Relaxed surfaces of NbO2 (P42/mnm)

Miller indices refer to the conventional cell with roughly a = 5.0 Å, c = 2.9 Å. A slab's termination, or an adsorbate's site, needn't be the most stable one. Unless it was free, the lattice is the bulk crystal's, which may come from another functional.

A (100) slab with S added as an adsorbate (8 Nb, 16 O and 1 S atoms), relaxed in RPBE with the first 16 atoms held:
25
Lattice="2.9279 4.9984 0 -2.9279 4.9984 0 0 0 24.3894" pbc="T T F"
O -1.464 4.425 6.074
O 1.464 4.425 6.074
Nb 0 4.862 7.271
Nb 0 9.861 7.271
O -1.464 6.105 8.007
O 1.464 6.105 8.007
O 0 3.51 8.593
O 0 8.509 8.593
Nb -1.464 7.362 9.722
Nb 1.464 7.362 9.722
O 0 1.216 10.698
O 0 6.214 10.698
O -1.464 3.715 11.192
O 1.464 3.715 11.192
Nb 0 4.863 12.167
Nb 0 9.861 12.167
O -1.464 5.89 13.045
O 1.464 5.999 13.19
O 0 3.639 13.86
O 0 8.637 13.86
Nb 1.464 7.33 14.535
Nb 1.464 3.03 15.297
O -0.057 1.884 15.701
O 0.057 6.883 15.701
S 1.464 4.401 16.966

A (100) slab with S added as an adsorbate (8 Nb, 16 O and 1 S atoms), relaxed in RPBE with the first 16 atoms held:
25
Lattice="2.9279 4.9984 0 -2.9279 4.9984 0 0 0 24.3894" pbc="T T F"
O -1.464 4.425 6.074
O 1.464 4.425 6.074
Nb 0 4.862 7.271
Nb 0 9.861 7.271
O -1.464 6.105 8.007
O 1.464 6.105 8.007
O 0 3.51 8.593
O 0 8.509 8.593
Nb -1.464 7.362 9.722
Nb 1.464 7.362 9.722
O 0 1.216 10.698
O 0 6.214 10.698
O -1.464 3.715 11.192
O 1.464 3.715 11.192
Nb 0 4.863 12.167
Nb 0 9.861 12.167
O 1.472 5.814 13.104
O -1.491 5.929 13.29
O -0.026 3.442 13.635
O -0.034 8.456 13.754
Nb -1.284 7.212 14.763
Nb -1.345 3.324 15.144
O 0.36 6.999 15.763
O 0.336 2.795 16.003
S -1.862 5.129 16.36

A (100) slab (8 Nb and 16 O atoms), relaxed in RPBE with the first 16 atoms held:
24
Lattice="2.9279 4.9984 0 -2.9279 4.9984 0 0 0 24.3894" pbc="T T F"
O -1.464 4.425 6.074
O 1.464 4.425 6.074
Nb 0 4.862 7.271
Nb 0 9.861 7.271
O -1.464 6.105 8.007
O 1.464 6.105 8.007
O 0 3.51 8.593
O 0 8.509 8.593
Nb -1.464 7.362 9.722
Nb 1.464 7.362 9.722
O 0 1.216 10.698
O 0 6.214 10.698
O -1.464 3.715 11.192
O 1.464 3.715 11.192
Nb 0 4.863 12.167
Nb 0 9.861 12.167
O 1.464 6.12 13.209
O -1.464 5.988 13.321
O 0.136 3.652 13.89
O -0.136 8.651 13.89
Nb -1.464 2.516 14.445
Nb -1.464 7.31 14.7
O -0.073 1.943 15.763
O 0.073 6.942 15.763
